Relaxed structures from a DFT study of the reaction PH2* → PH* + H* (decomposition of an adsorbed fragment; the group's H moves to a surface As atom that is three or more bonds from its site, and its P atom bonds to a surface Ga atom that is two bonds from its site) at two bonded surface atoms (Ga-PH2 and As-H) on otherwise clean GaAs(110)

They can include metastable forms and reference structures, such as a clean host or a free molecule. Learned potentials proposed many of the starting structures, and made any amorphous part.

A slab (As30Ga30H15P), relaxed in r2SCAN+rVV10 with the first 24 atoms held:
76
Lattice="11.9806 0 0 0 11.2954 0 0 0 25" pbc="T T F"
H 0 0.529 6.033
H 3.994 0.529 6.033
H 7.987 0.529 6.033
H 1.997 3.73 6
H 5.99 3.73 6
H 9.984 3.73 6
H 0 6.176 6.033
H 3.994 6.176 6.033
H 7.987 6.176 6.033
H 1.997 9.378 6
H 5.99 9.378 6
H 9.984 9.378 6
As 0 1.412 7.282
As 3.994 1.412 7.282
As 7.987 1.412 7.282
Ga 1.997 2.824 7.282
Ga 5.99 2.824 7.282
Ga 9.984 2.824 7.282
As 0 7.06 7.282
As 3.994 7.06 7.282
As 7.987 7.06 7.282
Ga 1.997 8.472 7.282
Ga 5.99 8.472 7.282
Ga 9.984 8.472 7.282
Ga 4.004 5.573 9.243
Ga 7.983 5.571 9.24
Ga 11.975 5.571 9.238
Ga -0.001 11.219 9.242
Ga 3.995 11.214 9.227
Ga 7.985 11.224 9.244
As 1.998 4.169 9.287
As 5.992 4.152 9.306
As 9.982 4.159 9.294
As 1.997 9.805 9.295
As 5.992 9.805 9.295
As 9.981 9.812 9.289
As 3.999 1.332 11.229
Ga 1.991 2.738 11.246
As 7.987 1.321 11.265
As 11.977 1.322 11.265
Ga 9.978 2.745 11.271
Ga 6.004 2.751 11.302
As 3.998 6.953 11.277
As 7.993 6.956 11.266
As 11.967 6.963 11.258
Ga 1.993 8.366 11.255
Ga 5.998 8.375 11.262
Ga 9.978 8.395 11.259
As 1.993 4.201 13.227
As 1.985 9.807 13.248
As 9.968 9.838 13.246
Ga 3.998 11.175 13.201
As 6.003 4.119 13.318
As 9.972 4.16 13.279
Ga 4.044 5.579 13.347
Ga 7.962 5.586 13.332
Ga 11.958 5.598 13.32
As 6.017 9.818 13.256
Ga 11.975 11.236 13.317
Ga 7.983 0 13.352
Ga 1.829 2.409 14.801
Ga 2.001 7.97 14.81
Ga 6.006 7.983 14.824
Ga 9.985 8.002 14.802
Ga 9.949 2.326 14.862
As 4.032 1.427 15.11
Ga 6.175 2.769 15.375
As 7.987 1.127 15.516
As 11.948 1.118 15.51
As 4.001 6.808 15.492
As 8.005 6.805 15.486
As 11.976 6.802 15.475
H 3.84 0.48 16.272
H 4.578 4.043 17.333
P 5.996 3.959 17.382
H 5.973 2.743 18.125

A slab (As30Ga30H15P), relaxed in r2SCAN+rVV10 with the first 24 atoms held:
76
Lattice="11.9806 0 0 0 11.2954 0 0 0 25" pbc="T T F"
H 0 0.529 6.033
H 3.994 0.529 6.033
H 7.987 0.529 6.033
H 1.997 3.73 6
H 5.99 3.73 6
H 9.984 3.73 6
H 0 6.176 6.033
H 3.994 6.176 6.033
H 7.987 6.176 6.033
H 1.997 9.378 6
H 5.99 9.378 6
H 9.984 9.378 6
As 0 1.412 7.282
As 3.994 1.412 7.282
As 7.987 1.412 7.282
Ga 1.997 2.824 7.282
Ga 5.99 2.824 7.282
Ga 9.984 2.824 7.282
As 0 7.06 7.282
As 3.994 7.06 7.282
As 7.987 7.06 7.282
Ga 1.997 8.472 7.282
Ga 5.99 8.472 7.282
Ga 9.984 8.472 7.282
Ga 3.984 5.564 9.24
Ga 7.989 5.554 9.208
Ga 0.004 11.232 9.246
Ga 3.981 11.215 9.237
Ga 7.995 11.221 9.245
As 1.991 4.141 9.311
As 5.987 4.152 9.283
As 9.991 4.151 9.308
Ga 0.009 5.577 9.251
As 1.989 9.808 9.295
As 5.988 9.822 9.287
As 9.995 9.82 9.288
Ga 5.983 2.682 11.216
As 8.007 7.029 11.165
As 3.972 1.304 11.26
As 7.992 1.284 11.285
As 11.97 1.275 11.298
Ga 1.972 2.728 11.302
Ga 9.991 2.714 11.281
As 0.018 6.987 11.279
As 3.987 6.981 11.257
Ga 2.014 8.428 11.296
Ga 5.975 8.406 11.255
Ga 10.014 8.415 11.266
Ga 7.973 5.515 13.047
As 5.976 4.171 13.104
As 1.992 4.116 13.287
As 9.994 4.137 13.279
Ga 0.022 5.55 13.291
Ga 3.96 5.564 13.276
As 5.989 9.834 13.282
As 9.957 9.771 13.325
As 2.03 9.863 13.325
Ga 4.043 0.044 13.38
Ga 0.006 11.254 13.419
Ga 7.988 11.277 13.408
Ga 1.941 7.977 14.831
Ga 5.754 7.987 14.793
Ga 10.071 2.296 14.899
Ga 10.043 7.891 14.866
As 4.184 1.713 15.225
Ga 6.456 3.05 15.19
As 7.81 6.733 15.2
Ga 1.922 2.793 15.369
As 0.092 1.16 15.533
As 8.023 1.205 15.516
As 0.008 6.685 15.525
As 3.891 6.707 15.505
H 4.232 0.766 16.407
H 1.927 3.768 16.583
P 7.178 4.946 16.648
H 8.508 4.436 16.716

A slab (As30Ga30H15P), relaxed in r2SCAN+rVV10 with the first 24 atoms held:
76
Lattice="11.9806 0 0 0 11.2954 0 0 0 25" pbc="T T F"
H 0 0.529 6.033
H 3.994 0.529 6.033
H 7.987 0.529 6.033
H 1.997 3.73 6
H 5.99 3.73 6
H 9.984 3.73 6
H 0 6.176 6.033
H 3.994 6.176 6.033
H 7.987 6.176 6.033
H 1.997 9.378 6
H 5.99 9.378 6
H 9.984 9.378 6
As 0 1.412 7.282
As 3.994 1.412 7.282
As 7.987 1.412 7.282
Ga 1.997 2.824 7.282
Ga 5.99 2.824 7.282
Ga 9.984 2.824 7.282
As 0 7.06 7.282
As 3.994 7.06 7.282
As 7.987 7.06 7.282
Ga 1.997 8.472 7.282
Ga 5.99 8.472 7.282
Ga 9.984 8.472 7.282
Ga 3.985 5.568 9.235
Ga 7.999 5.574 9.244
Ga 11.976 5.576 9.244
Ga -0.001 11.225 9.245
Ga 3.991 11.208 9.224
Ga 7.99 11.217 9.241
As 1.991 4.157 9.299
As 5.991 4.172 9.28
As 9.987 4.154 9.303
As 1.991 9.803 9.294
As 5.996 9.802 9.296
As 9.986 9.81 9.295
As 3.981 1.328 11.223
Ga 5.985 2.735 11.227
As 0.002 1.315 11.272
As 7.983 1.34 11.252
Ga 9.996 2.747 11.291
Ga 1.979 2.75 11.284
As 3.995 6.958 11.257
As 8.016 6.952 11.281
As 11.961 6.961 11.276
Ga 1.986 8.362 11.253
Ga 6.005 8.357 11.252
Ga 9.983 8.421 11.288
As 6.008 4.182 13.188
As 1.969 9.788 13.25
As 5.984 9.795 13.246
Ga 3.976 11.149 13.176
Ga 7.906 0.008 13.318
As 2.002 4.131 13.279
As 10.01 4.126 13.327
Ga 0.027 5.577 13.335
Ga 3.966 5.582 13.313
As 9.961 9.897 13.275
Ga 8.015 5.581 13.355
Ga 0.027 11.287 13.363
Ga 1.994 7.957 14.826
Ga 5.985 7.959 14.813
Ga 9.98 8.029 14.801
Ga 10.216 2.257 14.879
As 3.967 1.385 15.08
Ga 5.944 2.727 15.074
Ga 1.912 2.804 15.336
As 0.192 1.114 15.538
As 3.997 6.772 15.485
As 7.999 6.814 15.49
As 11.959 6.809 15.483
As 8.357 0.897 15.611
H 4.13 0.515 16.303
H 2.117 3.703 16.585
P 7.436 2.771 16.768
H 6.632 1.938 17.599

A slab (As30Ga30H15P), relaxed in r2SCAN+rVV10 with the first 24 atoms held:
76
Lattice="11.9806 0 0 0 11.2954 0 0 0 25" pbc="T T F"
H 0 0.529 6.033
H 3.994 0.529 6.033
H 7.987 0.529 6.033
H 1.997 3.73 6
H 5.99 3.73 6
H 9.984 3.73 6
H 0 6.176 6.033
H 3.994 6.176 6.033
H 7.987 6.176 6.033
H 1.997 9.378 6
H 5.99 9.378 6
H 9.984 9.378 6
As 0 1.412 7.282
As 3.994 1.412 7.282
As 7.987 1.412 7.282
Ga 1.997 2.824 7.282
Ga 5.99 2.824 7.282
Ga 9.984 2.824 7.282
As 0 7.06 7.282
As 3.994 7.06 7.282
As 7.987 7.06 7.282
Ga 1.997 8.472 7.282
Ga 5.99 8.472 7.282
Ga 9.984 8.472 7.282
Ga 0.014 5.572 9.238
Ga 3.987 5.574 9.247
Ga 7.984 5.569 9.235
Ga 0 11.221 9.241
Ga 3.993 11.219 9.244
Ga 7.985 11.214 9.231
As 2.001 4.149 9.3
As 5.986 4.161 9.294
As 9.988 4.17 9.287
As 1.998 9.806 9.299
As 5.986 9.803 9.299
As 9.983 9.809 9.285
As 7.999 1.324 11.238
Ga 9.985 8.378 11.243
As 3.994 1.342 11.262
As 11.978 1.316 11.26
Ga 1.978 2.749 11.291
Ga 6.006 2.733 11.258
Ga 9.994 2.75 11.254
As 3.986 6.941 11.294
As 0.001 6.97 11.256
As 7.983 6.964 11.252
Ga 2.004 8.39 11.278
Ga 5.976 8.374 11.266
As 5.972 4.154 13.247
As 10.009 9.805 13.225
As 1.956 4.121 13.286
As 9.978 4.17 13.255
Ga 0.014 5.594 13.308
Ga 7.977 5.588 13.303
As 2.002 9.849 13.28
As 6.032 9.815 13.27
Ga 4.043 11.213 13.259
Ga 8.031 11.24 13.27
Ga 11.975 11.281 13.341
Ga 3.94 5.56 13.372
Ga 9.974 2.307 14.792
Ga 1.99 7.986 14.822
Ga 5.986 7.961 14.819
Ga 9.985 7.982 14.797
Ga 6.35 2.681 15.109
Ga 1.593 2.818 15.332
As 8.044 1.065 15.444
As 3.57 1.297 15.353
As 11.883 1.109 15.497
As 3.985 6.802 15.511
As 7.99 6.78 15.467
As 11.974 6.795 15.475
H 3.215 0.151 16.273
H 1.754 3.751 16.561
P 4.85 2.549 16.868
H 5.6 1.442 17.363
